Relaxed structures: amorphous SiO2/HfO2 with an oxide layer of 75% Yb and 25% Nd

Each slab has the added oxide between SiO2 below and HfO2 above. Learned potentials melted, quenched and relaxed it. DFT then relaxed only its middle, for up to 12 steps.

A slab (Hf24Nd2O108Si24Yb6), relaxed in r2SCAN:
164
Lattice="10.5 0 0 0 10.5 0 0 0 29" pbc="T T F"
O 3.771 7.743 5.212
O 9.585 5.311 5.316
O 9.465 2.635 5.439
O 9.933 0.17 5.49
O 1.26 6.575 5.489
O 5.697 9.625 5.493
O 1.648 9.165 5.59
O 7.476 1.032 5.853
Si 2.315 7.725 5.908
O 9.752 8.157 5.869
O 6.062 6.858 5.983
Si 5.131 8.196 5.999
Si 10.224 6.617 6.054
Si 9.016 1.282 6.206
O 4.958 1.707 6.189
Si 9.757 3.975 6.244
Si 0.182 9.459 6.206
Si 6.038 0.501 6.316
O 5.662 4.224 6.557
O 0.708 3.971 6.961
Si 4.71 3.021 7.127
O 3.136 3.356 7.155
Si 5.891 5.716 7.157
O 8.655 4.036 7.432
O 2.402 7.455 7.518
O 9.818 6.382 7.625
O 4.741 8.423 7.57
O 9.345 1.273 7.827
O 7.954 8.695 7.751
O 0.458 9.829 7.782
O 6.136 0.165 7.875
Si 1.774 3.389 8.026
O 4.539 5.926 8.049
O 7.151 5.95 8.146
Si 8.667 5.42 8.266
Si 3.788 7.325 8.325
O 1.317 1.88 8.457
Si 0.189 0.711 8.616
Si 7.119 9.609 8.633
O 5.104 2.772 8.672
O 1.8 4.213 9.4
O 8.966 5.461 9.857
O 3.766 7.725 9.88
O 10.339 0.308 10.103
Si 4.912 2.478 10.243
O 7.152 9.706 10.209
O 3.318 2.369 10.558
Si 2.325 3.652 10.841
O 5.462 1.133 10.959
O 5.554 3.746 11.078
Si 8.836 5.779 11.414
Nd 4.625 6.366 11.448
O 3.132 4.83 11.494
Si 0.319 10.398 11.593
Yb 3.857 10.346 11.692
O 1.861 0.19 11.79
O 1.135 3.097 11.815
Yb 7.475 0.456 11.889
O 7.774 2.506 11.902
O 7.391 5.194 11.879
O 0.182 8.81 11.941
Si 6.805 3.71 12.134
O 10.154 5.194 12.089
O 8.752 7.243 12.111
O 9.607 0.557 12.453
O 4.883 8.876 12.807
Si 0.451 4.072 12.916
O 2.973 7.053 13.014
Si 9.85 7.993 13.035
O 3.784 0.914 13.592
O 6.256 3.776 13.725
O 5.453 6.25 13.684
O 1.621 4.821 13.755
O 9.951 3.422 13.972
Si 1.928 6.363 14.033
O 0.518 7.264 14.002
O 7.237 0.611 14.103
O 9.163 8.805 14.268
Yb 9.453 1.358 14.428
Hf 4.307 7.917 14.422
O 1.019 0.523 14.633
Si 6.387 5.272 14.559
Si 2.651 0.433 14.684
O 7.976 5.54 14.765
O 2.811 9.317 14.98
Nd 5.36 1.873 15.139
O 2.722 6.638 15.446
Yb 0.501 9.088 15.605
O 5.87 7.915 15.665
Yb 7.46 9.4 15.668
Hf 9.31 4.586 15.944
O 3.178 1.283 15.959
O 5.77 5.061 16.045
O 9.249 2.63 16.167
O 0.514 5.45 16.216
O 9.403 10.487 16.257
O 6.165 0.367 16.571
Hf 1.88 6.205 17.426
Hf 6.167 6.551 17.42
O 1.087 8.096 17.433
O 7.609 8.033 17.517
O 8.334 5.074 17.663
Hf 9.568 1.449 17.802
O 0.828 2.639 17.77
O 4.352 7.234 17.829
O 4.599 2.266 17.925
O 7.656 2.49 17.927
Yb 2.523 1.298 17.998
Hf 6.275 1.099 18.414
O 2.914 4.694 18.381
O 0.555 0.18 18.481
O 8.205 0.203 18.772
O 2.99 9.923 18.834
O 5.955 4.975 18.866
O 0.588 5.633 18.856
Hf 7.746 3.932 19.213
Hf 4.407 3.733 19.284
Hf 0.984 3.83 19.343
Hf 4.329 8.554 19.344
Hf 7.788 8.846 19.34
Hf 1.014 8.93 19.279
O 5.84 9.949 19.354
O 9.596 2.882 19.7
O 2.654 2.575 19.849
O 6.213 7.553 19.818
O 9.656 8.161 19.795
O 6.152 2.592 19.916
O 2.552 7.646 19.885
O 0.876 3.759 21.465
O 4.382 3.758 21.459
O 7.88 3.759 21.462
O 0.881 9.009 21.475
O 4.383 9.01 21.476
O 7.885 9.013 21.477
O 0.88 1.232 21.663
O 4.381 1.23 21.662
O 7.881 1.231 21.67
O 0.882 6.484 21.663
O 4.382 6.484 21.659
O 7.881 6.486 21.664
Hf 2.631 2.348 21.945
Hf 6.131 2.346 21.947
Hf 9.63 2.349 21.951
Hf 2.632 7.601 21.956
Hf 6.132 7.601 21.956
Hf 9.632 7.602 21.957
Hf 0.881 5.012 23.049
Hf 4.381 5.011 23.044
Hf 7.879 5.011 23.047
Hf 0.881 10.266 23.058
Hf 4.38 10.265 23.059
Hf 7.881 10.263 23.062
O 2.632 3.719 23.415
O 6.13 3.717 23.416
O 9.627 3.719 23.422
O 2.631 8.971 23.429
O 6.133 8.969 23.431
O 9.634 8.971 23.433
O 2.631 0.915 23.48
O 6.128 0.912 23.483
O 9.632 0.914 23.484
O 2.633 6.159 23.477
O 6.129 6.158 23.477
O 9.631 6.159 23.477

A slab (Hf24Nd2O108Si24Yb6), relaxed in r2SCAN:
164
Lattice="10.5 0 0 0 10.5 0 0 0 29" pbc="T T F"
O 0.125 0.099 5.136
O 0.422 7.996 5.193
O 2.744 9.601 5.343
O 8.546 9.056 5.439
O 8.246 1.367 5.56
Si 1.164 9.407 5.601
O 7.656 3.997 5.744
O 8.871 6.288 5.703
Si 9.131 0.048 5.842
Si 9.46 7.758 5.923
O 4.395 0.877 6.292
O 6.388 6.367 6.28
O 4.925 8.612 6.357
Si 7.792 2.586 6.55
Si 7.702 5.45 6.479
Si 3.871 9.848 6.527
O 3.899 6.18 7
Si 5.206 7.167 7.04
O 3.931 3.467 7.104
O 6.352 2.299 7.203
O 1.158 9.436 7.213
Si 4.771 2.083 7.336
O 9.299 10.493 7.472
O 9.624 7.905 7.559
O 8.867 2.793 7.761
Si 3.706 4.853 7.936
Si 10.282 9.322 8.019
O 7.91 5.144 8.084
O 3.472 9.816 8.115
O 2.251 5.004 8.634
O 5.641 7.363 8.605
O 4.45 1.598 8.849
Si 8.786 3.986 8.872
O 10.307 4.395 9.168
O 4.737 4.969 9.162
Si 3.667 0.307 9.407
O 0.079 9.448 9.604
Si 1.198 4.814 9.839
Si 5.252 6.364 9.826
O 2.159 0.588 9.959
O 8.193 3.331 10.177
O 6.483 5.825 10.678
O 0.821 6.152 10.7
Si 1.202 9.964 10.654
O 4.598 10.405 10.689
O 4.18 7.096 10.794
O 1.807 3.757 10.958
O 2.215 8.779 11.084
O 6.256 1.996 11.169
Si 7.648 2.717 11.543
Si 5.395 0.781 11.837
Si 3.272 7.877 11.884
O 0.483 10.497 11.986
Si 6.643 5.522 12.249
Si 0.8 6.311 12.318
O 7.486 4.121 12.429
O 8.577 1.878 12.537
Si 1.659 3.616 12.576
O 2.341 6.738 12.671
O 7.541 6.771 12.668
O 6.307 10.325 12.748
O 4.406 1.46 12.944
O 10.141 7.249 12.89
O 0.784 2.345 13.048
O 0.574 4.826 13.006
O 5.304 5.203 13.083
O 4.082 8.442 13.164
Si 0.683 0.753 13.405
O 2.88 3.835 13.591
Si 8.738 7.014 13.733
Yb 7.828 0.323 14.104
O 2.05 0.335 14.212
Yb 8.808 3.537 14.234
Yb 4.967 3.135 14.336
Yb 4.168 6.467 14.399
O 8.275 8.434 14.393
O 10.036 0.458 14.499
Yb 4.408 10.301 14.461
O 7.073 2.373 14.718
O 8.767 5.682 14.651
O 2.377 6.43 15.484
O 5.958 6.734 15.52
O 0.715 8.486 15.523
O 6.302 9.877 15.501
Nd 1.641 4.199 15.735
O 4.046 1.797 15.784
O 10.095 3.121 15.828
O 4.382 4.672 15.785
Hf 7.15 8.183 16.058
O 3.366 9.354 16.054
Hf 1.458 10.185 16.054
Si 1.27 7.218 16.346
O 0.288 5.963 16.644
O 8.94 7.826 16.853
Hf 5.384 5.578 17.289
O 0.117 0.225 17.539
O 4.33 7.179 17.629
Hf 3.889 2.076 17.746
O 7.561 4.337 17.74
O 2.541 0.344 17.836
Nd 9.217 2.226 17.752
O 2.256 3.389 17.754
Hf 9.056 5.882 17.821
O 1.8 7.928 17.761
O 7.874 0.144 17.937
O 7.004 6.924 17.878
Hf 3.873 9.084 18.077
O 5.198 3.475 18.227
O 5.029 0.543 18.361
Yb 9.393 9.142 18.399
O 10.187 4.307 18.565
O 10.032 7.049 19.032
O 5.544 8.892 19.259
Hf 6.672 0.16 19.45
Hf 1.418 0.453 19.523
Hf 1.336 3.742 19.513
Hf 6.697 3.974 19.541
O 5.418 5.584 19.479
O 0.22 1.999 19.551
Hf 1.305 7.464 19.71
O 7.498 2.095 19.837
Hf 6.452 7.235 19.798
O 2.818 2.068 19.916
O 2.131 5.594 19.946
O 2.902 9.012 19.889
O 0.42 9.29 19.895
O 7.951 5.61 19.983
O 7.913 9.002 20.002
O 4.576 0.331 21.549
O 9.828 0.332 21.561
O 4.576 3.838 21.554
O 9.828 3.834 21.562
O 4.576 7.33 21.551
O 9.829 7.329 21.561
O 2.049 0.331 21.747
O 2.047 3.834 21.742
O 2.046 7.328 21.748
O 7.301 0.332 21.751
O 7.302 3.833 21.752
O 7.3 7.332 21.754
Hf 3.165 2.083 22.029
Hf 8.418 2.082 22.042
Hf 3.167 5.582 22.034
Hf 8.418 5.584 22.045
Hf 3.164 9.08 22.031
Hf 8.416 9.082 22.043
Hf 0.584 0.33 23.142
Hf 5.827 0.331 23.136
Hf 0.584 3.831 23.143
Hf 5.83 3.832 23.139
Hf 0.582 7.329 23.146
Hf 5.826 7.331 23.14
O 4.534 2.083 23.503
O 9.788 2.082 23.516
O 4.532 5.59 23.512
O 9.786 5.588 23.522
O 4.533 9.083 23.504
O 9.789 9.083 23.515
O 1.731 2.084 23.558
O 6.975 2.082 23.563
O 1.73 5.577 23.566
O 6.974 5.58 23.567
O 1.731 9.079 23.564
O 6.975 9.082 23.567

A slab (Hf24Nd2O108Si24Yb6), relaxed in r2SCAN:
164
Lattice="10.5 0 0 0 10.5 0 0 0 29" pbc="T T F"
O 7.008 1.477 5.171
O 7.602 4.289 5.204
O 7.91 9.407 5.257
O 3.692 1.853 5.372
O 8.846 6.849 5.43
O 3.615 4.779 5.472
O 2.352 7.379 5.547
O 5.194 10.15 5.575
O 0.074 8.82 5.78
Si 6.789 10.482 5.816
Si 7.038 2.917 5.941
O 2.514 9.981 5.873
Si 9.007 8.393 5.982
Si 3.836 0.393 6.125
Si 3.943 3.288 6.126
Si 7.943 5.652 6.077
Si 2.973 6.073 6.294
Si 1.629 8.667 6.268
O 6.534 6.389 6.389
O 5.534 3.272 6.482
O 1.665 5.462 7.045
O 8.116 2.613 7.107
O 4.109 6.675 7.3
O 2.869 3.189 7.356
O 8.678 5.124 7.441
O 6.96 10.434 7.436
O 8.649 8.45 7.581
O 3.984 0.674 7.731
O 0.127 3.354 7.659
Si 5.672 6.67 7.72
Si 1.584 4.051 7.824
O 1.655 8.47 7.894
Si 9.042 3.619 7.955
O 6.181 8.06 8.416
Si 7.398 9.168 8.357
O 5.913 5.393 8.688
Si 3.432 0.733 9.278
O 1.911 4.449 9.369
O 8.8 3.754 9.549
Si 1.603 8.747 9.459
O 2.201 10.237 9.626
O 2.803 2.105 9.768
O 8.054 9.147 9.844
O 8.816 6.467 10.036
O 0.147 8.47 10.077
O 4.718 0.455 10.249
O 2.748 7.827 10.17
Si 5.534 5.13 10.256
Si 2.855 3.588 10.385
O 4.453 3.946 10.369
Si 9.107 8.024 10.501
Si 8.526 4.958 10.654
O 4.781 6.408 10.927
O 6.92 4.845 11.019
Si 3.881 7.663 11.273
O 4.97 8.83 11.683
Si 5.22 10.476 11.697
O 2.223 3.724 11.827
O 6.818 0.234 11.86
O 9.404 4.659 11.96
O 8.94 8.047 12.085
O 3.096 7.691 12.726
Yb 0.669 4.308 12.992
O 4.529 0.447 13.093
Si 7.607 0.103 13.28
O 9.199 0.179 13.319
O 0.881 6.37 13.628
Si 1.838 7.651 13.765
O 5.443 6.46 13.982
O 0.897 8.929 13.96
Yb 5.012 8.443 14.086
O 7.1 9.204 14.076
Nd 9.257 7.733 14.181
O 7.036 1.224 14.338
O 3.745 4.189 14.351
Yb 5.022 2.11 14.52
O 0.981 2.813 14.508
O 6.194 3.984 14.722
Si 5.02 5.137 14.788
Nd 0.218 0.622 14.864
O 2.799 7.588 15.145
O 9.117 5.204 15.792
Yb 2.334 3.649 15.903
Yb 7.755 3.387 16.017
O 5.176 9.204 16.044
O 9.158 9.274 16.028
O 3.639 2.003 16.105
O 9.263 1.849 16.177
Yb 7.179 10.352 16.183
O 4.665 5.62 16.308
O 1.451 5.606 16.409
Si 2.088 7.073 16.515
O 6.162 1.699 16.584
O 0.851 7.964 16.993
Hf 10.051 5.311 17.493
O 0.707 0.289 17.703
O 0.778 3.484 17.667
O 6.062 3.912 17.823
O 3.17 7.243 17.77
Hf 4.652 2.067 17.907
Hf 4.622 8.937 17.922
Hf 9.883 9.036 17.926
O 3.585 0.209 18.05
O 8.657 0.245 18.05
O 8.732 3.73 17.986
O 3.442 3.803 18.007
O 9.005 7.096 18.017
Hf 9.963 1.925 18.136
Hf 4.827 5.477 18.293
O 6.225 9.95 18.318
O 5.847 7.336 18.386
O 0.963 5.612 19.189
Hf 2.074 0.255 19.387
Hf 2.018 3.716 19.43
O 6.174 1.951 19.455
Hf 7.315 3.718 19.48
Hf 7.572 7.007 19.488
O 0.873 8.929 19.502
Hf 7.407 0.36 19.571
Hf 2.025 7.272 19.575
O 0.922 1.951 19.655
O 6.226 5.391 19.811
O 3.408 2.006 19.869
O 8.722 1.988 19.923
O 3.433 5.543 19.922
O 3.486 8.867 19.885
O 8.457 8.911 19.878
O 8.709 5.388 19.973
O 2.268 0.205 21.576
O 7.517 0.188 21.576
O 2.268 3.699 21.57
O 7.517 3.689 21.57
O 2.267 7.208 21.573
O 7.517 7.192 21.574
O 4.797 0.197 21.769
O 10.047 0.199 21.772
O 4.796 3.696 21.766
O 10.046 3.696 21.772
O 4.796 7.2 21.768
O 10.045 7.201 21.773
Hf 3.681 1.947 22.055
Hf 8.932 1.946 22.057
Hf 3.685 5.448 22.051
Hf 8.934 5.445 22.057
Hf 3.68 8.949 22.058
Hf 8.93 8.948 22.06
Hf 1.017 0.201 23.163
Hf 6.266 0.192 23.16
Hf 1.022 3.699 23.158
Hf 6.269 3.691 23.156
Hf 1.019 7.202 23.16
Hf 6.268 7.192 23.159
O 7.562 1.94 23.529
O 2.315 1.954 23.532
O 7.566 5.436 23.529
O 2.318 5.452 23.524
O 7.561 8.937 23.534
O 2.313 8.953 23.533
O 5.12 1.945 23.583
O 10.372 1.951 23.588
O 5.124 5.445 23.58
O 10.377 5.451 23.583
O 5.119 8.944 23.587
O 10.37 8.953 23.589

A slab (Hf24Nd2O108Si24Yb6), relaxed in r2SCAN:
164
Lattice="10.5 0 0 0 10.5 0 0 0 29" pbc="T T F"
O 0.666 5.363 5.096
O 9.705 2.914 5.178
O 4.953 0.424 5.536
O 2.442 7.147 5.465
O 10.183 0.298 5.605
O 7.594 1.298 5.616
O 0.193 8.203 5.702
O 2.316 9.972 5.702
Si 10.303 4.247 5.911
O 4.221 5.457 5.944
Si 0.956 6.766 5.919
Si 9.18 1.547 5.954
O 5.508 2.968 6.072
Si 6.073 1.426 6.218
O 6.653 5.391 6.209
O 4.506 8.368 6.164
Si 0.749 9.684 6.168
Si 3.874 9.891 6.239
O 9.153 5.271 6.37
Si 3.725 6.947 6.401
Si 5.353 4.503 6.589
O 0.578 3.699 7.233
Si 7.882 5.614 7.215
O 0.909 6.389 7.518
O 9.308 1.839 7.553
O 6.154 0.969 7.784
O 0.769 9.697 7.801
O 3.804 10.355 7.803
O 7.91 7.113 7.865
O 3.369 6.848 7.998
O 5.13 4.514 8.21
Si 10.492 2.656 8.328
O 7.689 4.542 8.436
O 1.204 1.643 8.706
Si 2.011 6.292 8.704
Si 4.909 0.551 8.753
Si 1.062 0.064 9.116
Si 6.342 4.634 9.357
O 2.275 4.906 9.524
Si 7.684 7.172 9.476
O 4.445 1.81 9.654
O 10.033 3.407 9.704
O 5.337 9.908 9.819
O 6.426 6.209 9.891
O 9.125 6.639 9.933
O 1.277 7.215 9.863
O 2.369 10.141 9.998
O 7.55 8.609 10.144
O 10.293 10.287 10.108
O 7.504 0.745 10.475
O 6.507 3.594 10.54
Si 6.716 9.887 10.683
Si 10.457 6.899 10.759
Si 2.616 4.609 11.112
Si 4.441 2.27 11.21
Si 10.423 3.893 11.199
O 3.984 3.797 11.257
O 0.005 5.475 11.528
O 1.47 3.497 11.635
Si 10.309 9.758 11.637
Si 2.616 10.321 11.587
Yb 7.604 2.269 11.791
O 10.231 8.14 11.774
O 3.267 1.29 11.927
O 2.69 5.886 12.032
O 5.557 1.935 12.345
O 9.547 3.16 12.316
O 6.349 9.617 12.256
O 1.181 10.275 12.31
O 3.595 9.328 12.367
O 9.127 10.398 12.508
Nd 4.043 7.17 13.223
O 6.367 6.522 13.292
Yb 4.801 0.254 13.547
Yb 7.141 8.455 13.831
O 7.838 1.435 13.982
Yb 0.716 2.974 13.984
Si 9.13 0.422 14.094
O 0.025 1.11 14.439
O 5.257 8.965 14.633
Si 6.379 5.862 14.805
O 8.73 9.517 14.84
O 7.238 4.509 15.092
O 2.781 7.582 15.055
O 3.413 0.447 15.244
O 2.416 3.451 15.219
O 4.83 5.816 15.215
O 9.831 3.649 15.472
O 7.504 6.91 15.516
Yb 7.477 2.475 15.827
O 10.299 6.531 15.898
Hf 3.502 9.097 16.073
O 5.754 1.385 16.311
Nd 2.577 5.569 16.319
Hf 8.838 5.365 16.385
Yb 9.251 8.289 16.532
Hf 3.448 2.066 16.642
O 8.948 1.211 16.704
O 1.622 1.677 17.178
Hf 10.449 2.582 17.187
O 4.993 8.928 17.43
O 4.055 3.862 17.523
O 8.234 3.756 17.56
O 10.454 9.624 17.627
O 0.689 4.427 17.665
O 2.44 8.658 17.663
O 7.671 9.298 17.871
Hf 5.794 0.232 18.032
O 8.463 6.72 18.004
O 4.047 0.968 18.222
O 3.526 6.41 18.383
Hf 8.994 0.24 18.538
O 7.229 1.333 18.96
O 9.794 2.007 19.046
O 0.685 6.905 18.99
Hf 4.449 4.84 19.19
Hf 4.22 8.163 19.176
Hf 0.992 8.775 19.163
O 5.816 6.731 19.381
Hf 7.461 7.824 19.378
Hf 7.957 3.166 19.475
Hf 0.792 5.077 19.504
O 5.96 9.319 19.81
O 6.209 4.065 19.859
O 9.53 9.325 19.936
O 2.633 4.424 19.962
O 9.487 4.437 19.998
O 2.722 9.255 20.016
O 0.846 2.826 21.581
O 4.349 2.824 21.576
O 7.848 2.828 21.575
O 0.855 8.077 21.563
O 4.349 8.075 21.573
O 7.848 8.077 21.566
O 0.852 0.106 21.759
O 4.353 0.102 21.772
O 7.85 0.105 21.767
O 0.854 5.351 21.765
O 4.352 5.351 21.766
O 7.852 5.355 21.764
Hf 9.601 9.492 22.045
Hf 2.602 4.236 22.059
Hf 6.102 4.237 22.055
Hf 9.601 4.239 22.06
Hf 2.601 9.488 22.051
Hf 6.102 9.489 22.057
Hf 0.854 6.828 23.149
Hf 0.851 1.571 23.161
Hf 4.352 1.574 23.161
Hf 7.852 1.576 23.159
Hf 4.353 6.822 23.156
Hf 7.853 6.827 23.152
O 2.601 2.868 23.535
O 6.099 2.869 23.53
O 9.595 2.872 23.537
O 2.596 8.12 23.526
O 6.105 8.117 23.529
O 9.603 8.123 23.516
O 2.598 0.426 23.58
O 6.104 0.426 23.587
O 9.604 0.428 23.577
O 2.604 5.678 23.581
O 6.103 5.676 23.58
O 9.603 5.683 23.579

A slab (Hf24Nd2O108Si24Yb6), relaxed in r2SCAN:
164
Lattice="10.5 0 0 0 10.5 0 0 0 29" pbc="T T F"
O 9.567 7.525 5.094
O 6.724 8.22 5.073
O 1.742 6.793 5.55
O 4.538 7.1 5.594
Si 8.147 7.855 5.862
Si 5.357 8.448 6.011
Si 0.199 6.823 6.072
O 7.968 3.675 6.242
O 10.166 5.298 6.322
Si 3.17 6.574 6.322
O 4.016 9.436 6.353
O 6.979 1.038 6.535
O 5.403 3.307 6.523
O 3.407 5.007 6.574
O 8.493 9.266 6.644
O 7.877 6.436 6.707
Si 6.842 2.643 6.87
Si 8.683 5.002 6.928
O 6.141 8.973 7.368
Si 7.304 10.127 7.356
Si 4.506 4.257 7.489
O 0.11 7.643 7.474
O 3.148 7.397 7.727
Si 3.329 9.028 7.801
O 1.824 9.548 8.051
O 5.345 5.358 8.403
O 6.963 2.756 8.48
O 3.683 3.305 8.5
O 8.854 4.557 8.501
Si 0.592 8.653 8.638
O 7.638 0.006 8.882
O 9.391 1.949 9.128
O 4.172 9.455 9.117
O 10.077 9.801 9.121
Si 8.31 3.19 9.247
Si 9.056 0.425 9.568
Si 5.098 5.73 10.028
O 1.077 7.864 9.965
Si 3.252 3.341 10.059
O 1.742 3.939 10.335
O 4.377 7.16 10.329
Si 4.655 8.788 10.515
O 3.364 1.811 10.573
O 4.248 4.488 10.671
O 7.809 3.192 10.788
O 6.517 5.803 10.841
O 6.174 8.988 10.958
O 1.331 0.212 11.195
O 9.096 0.285 11.221
O 0.107 5.945 11.327
Si 0.814 4.481 11.546
Si 0.767 7.462 11.506
O 3.69 9.658 11.506
Si 2.902 0.577 11.559
O 10.129 3.364 11.826
O 10.213 8.701 12.036
Si 0.034 10.397 12.102
Si 8.524 3.352 12.229
Yb 7.817 8.977 12.158
Si 6.872 5.767 12.428
O 1.889 7.295 12.62
O 8.168 4.84 12.741
O 3.012 1.18 13.02
O 1.542 4.388 12.984
O 7.431 7.132 13.052
O 5.632 5.093 13.234
O 0.051 0.631 13.492
O 8.397 2.406 13.498
O 7.558 9.727 14.047
Yb 0.242 2.846 14.095
O 5.107 10.492 14.237
Yb 1.737 6.035 14.294
Si 5.17 4.595 14.713
Hf 3.811 1.413 14.78
O 5.121 2.987 14.86
Si 6.176 9.504 14.885
O 3.745 5.404 15.02
O 2.093 2.424 15.075
O 0.133 7.232 15.133
O 5.702 7.96 15.087
O 10.058 4.652 15.281
Nd 8.505 6.268 15.458
Nd 7.893 1.458 15.657
O 6.17 5.273 15.832
O 2.535 7.734 15.854
O 9.964 2.136 15.993
Hf 4.432 7 16.237
Si 0.935 8.162 16.173
O 0.182 9.594 16.181
O 3.16 0.169 16.306
O 6.591 10.093 16.337
Yb 1.179 1.007 16.373
O 7.938 2.865 17.531
Yb 10.036 3.898 17.48
O 8.384 5.566 17.712
O 4.834 8.338 17.721
O 1.558 2.676 17.82
O 0.78 7.856 17.759
O 4.466 5.771 17.877
O 8.289 8.239 17.887
O 8.398 0.3 18.003
O 4.604 3.116 17.958
O 1.317 5.299 17.965
Yb 6.452 4.306 18.066
Hf 3.264 9.756 18.245
O 1.285 0.023 18.303
O 4.938 0.327 18.266
Hf 6.643 9.574 18.325
Hf 2.938 4.141 18.438
Hf 9.94 9.432 18.421
O 9.995 2.742 19.379
Hf 8.299 6.782 19.439
O 2.939 8.047 19.382
Hf 8.239 1.743 19.477
Hf 1.146 6.693 19.467
Hf 4.725 6.979 19.543
Hf 1.213 1.641 19.595
Hf 4.803 1.819 19.59
O 6.539 2.838 19.718
O 6.463 8.051 19.658
O 9.984 8.042 19.826
O 2.954 2.842 19.943
O 6.489 5.582 19.851
O 3.087 0.328 19.97
O 6.684 0.286 19.989
O 9.989 0.285 20.013
O 3.005 5.542 19.986
O 9.978 5.561 19.965
O 1.262 1.448 21.626
O 4.774 1.449 21.623
O 8.267 1.455 21.623
O 1.27 6.697 21.618
O 4.766 6.7 21.62
O 8.266 6.702 21.618
O 1.268 4.168 21.814
O 4.767 4.17 21.81
O 8.267 4.175 21.818
O 1.265 9.42 21.815
O 4.766 9.422 21.82
O 8.266 9.425 21.814
Hf 3.016 0.034 22.106
Hf 6.516 0.04 22.108
Hf 10.016 0.04 22.107
Hf 3.017 5.286 22.101
Hf 6.516 5.288 22.101
Hf 10.018 5.287 22.101
Hf 1.266 2.701 23.209
Hf 4.768 2.703 23.205
Hf 8.266 2.702 23.209
Hf 1.265 7.948 23.204
Hf 4.765 7.949 23.207
Hf 8.265 7.952 23.203
O 3.019 1.405 23.575
O 6.521 1.407 23.583
O 10.014 1.407 23.584
O 3.017 3.847 23.631
O 10.018 3.849 23.632
O 6.514 3.85 23.63
O 3.017 6.653 23.576
O 6.515 6.656 23.575
O 10.018 6.656 23.572
O 3.013 9.096 23.634
O 6.516 9.098 23.633
O 10.014 9.097 23.631

A slab (Hf24Nd2O108Si24Yb6), relaxed in r2SCAN:
164
Lattice="10.5 0 0 0 10.5 0 0 0 29" pbc="T T F"
O 8.241 4.316 5.092
O 5.349 4.508 5.224
O 0.232 5.026 5.211
O 10.277 2.437 5.613
O 2.716 5.594 5.625
O 0.695 7.567 5.681
Si 9.689 3.949 5.797
Si 6.854 4.629 5.906
O 0.072 10.287 5.86
Si 1.188 6.043 6.028
O 2.595 9.152 6.04
O 8.18 1.117 6.053
Si 3.985 4.705 6.15
O 5.634 1.477 6.273
Si 0.996 9.025 6.348
Si 9.772 1.103 6.411
O 3.477 3.138 6.388
O 6.851 6.189 6.416
O 5.046 8.304 6.853
Si 7.044 1.832 6.968
Si 4.295 1.884 7.085
O 6.988 3.467 7.058
Si 3.743 9.258 7.189
O 3.729 0.395 7.403
O 9.613 4.097 7.424
O 4.532 5.652 7.4
Si 5.669 6.847 7.355
O 0.929 5.877 7.639
O 0.747 9.041 7.958
O 9.845 1.242 8.063
O 7.288 1.22 8.464
O 4.702 2.615 8.47
Si 10.188 5.199 8.463
O 3.22 8.6 8.582
O 8.946 6.193 8.747
O 6.398 7.083 8.78
Si 1.763 9.031 9.212
Si 10.424 0.647 9.48
Si 7.694 6.657 9.649
O 1.481 0.094 9.651
O 0.377 4.525 9.777
O 9.424 9.951 9.871
Si 6.701 1.169 10.035
Si 4.358 2.913 10.001
O 2.776 3.242 10.095
O 1.343 7.965 10.324
O 5.163 1.573 10.559
O 10.324 1.798 10.604
O 7.297 5.449 10.649
O 8.098 7.855 10.596
O 5.045 4.205 10.682
O 6.947 10.201 10.663
Si 1.645 4.234 10.777
O 7.601 2.204 10.928
Si 8.357 9.391 10.947
O 2.225 5.65 11.254
Si 2.194 7.268 11.544
Si 6.087 5.022 11.599
O 3.675 7.856 11.618
Si 0.099 2.194 12.141
O 1.221 3.364 12.089
O 8.849 9.505 12.444
Si 7.734 2.68 12.454
O 9.285 3.084 12.713
O 6.71 3.93 12.704
O 5.461 5.971 12.707
O 1.468 7.646 12.946
O 0.189 1.008 13.217
Yb 4.405 7.739 13.524
O 7.355 1.761 13.709
Nd 0.002 9.035 13.846
O 6.39 8.494 13.957
O 4.045 9.941 14.125
Yb 6.17 0.129 14.237
Yb 5.159 4.441 14.441
O 3.726 5.947 14.633
O 8.887 7.423 14.688
Si 7.626 8.39 15.037
Nd 9.641 2.154 15.134
O 3.928 2.904 15.14
O 8.079 9.947 15.2
O 1.311 2.189 15.326
O 9.787 4.279 15.725
O 1.088 7.491 15.934
Si 2.564 2.903 15.986
Hf 3.491 10.099 15.983
O 6.346 4.745 16.143
Yb 8.322 5.712 16.065
O 3.887 8.136 16.121
O 5.441 0.482 16.199
Hf 2.751 6.408 16.247
O 7.009 7.644 16.346
O 2.149 4.442 16.439
O 1.528 10.155 16.511
O 2.694 2.021 17.427
Yb 0.355 4.454 17.701
O 9.593 6.369 17.743
Hf 0.352 8.001 17.694
O 10.187 2.359 17.84
O 4.286 5.908 17.76
Yb 5.489 7.866 17.798
O 9.709 9.751 17.801
O 8.202 4.251 17.892
O 4.201 9.804 17.948
Hf 0.804 0.693 18.137
Hf 5.789 0.704 18.17
O 5.172 2.671 18.18
Hf 6.089 4.505 18.238
O 1.727 6.546 18.256
O 7.607 1.231 18.775
O 6.729 6.406 18.771
O 6.717 9.398 18.762
O 1.44 9.139 18.972
O 2.132 4.144 19.228
Hf 3.416 2.628 19.352
Hf 8.689 2.781 19.421
Hf 8.554 9.779 19.428
Hf 3.196 5.884 19.488
Hf 8.493 5.918 19.495
O 2.126 1.01 19.626
Hf 3.175 9.696 19.624
O 4.155 7.823 19.845
O 9.414 7.888 19.842
O 4.576 4.418 19.942
O 9.935 4.428 19.907
O 4.653 0.821 19.951
O 9.845 0.85 19.958
O 7.242 4.15 19.985
O 3.387 2.617 21.59
O 8.637 2.611 21.591
O 3.386 6.112 21.59
O 8.636 6.115 21.59
O 3.385 9.611 21.589
O 8.635 9.614 21.591
O 0.666 2.612 21.787
O 5.915 2.612 21.788
O 0.664 6.108 21.787
O 5.915 6.114 21.786
O 0.662 9.611 21.787
O 5.916 9.613 21.787
Hf 4.803 0.862 22.071
Hf 10.051 0.863 22.073
Hf 4.801 4.363 22.073
Hf 10.051 4.36 22.074
Hf 4.801 7.864 22.072
Hf 10.05 7.86 22.073
Hf 2.139 2.612 23.177
Hf 7.389 2.612 23.177
Hf 2.138 6.109 23.177
Hf 7.387 6.113 23.176
Hf 2.137 9.61 23.174
Hf 7.389 9.612 23.178
O 3.435 0.864 23.542
O 8.686 0.865 23.548
O 3.435 4.365 23.549
O 8.683 4.363 23.545
O 3.436 7.862 23.547
O 8.686 7.863 23.549
O 0.994 0.862 23.6
O 6.243 0.862 23.602
O 0.992 4.36 23.603
O 6.242 4.364 23.601
O 0.994 7.86 23.597
O 6.244 7.865 23.6
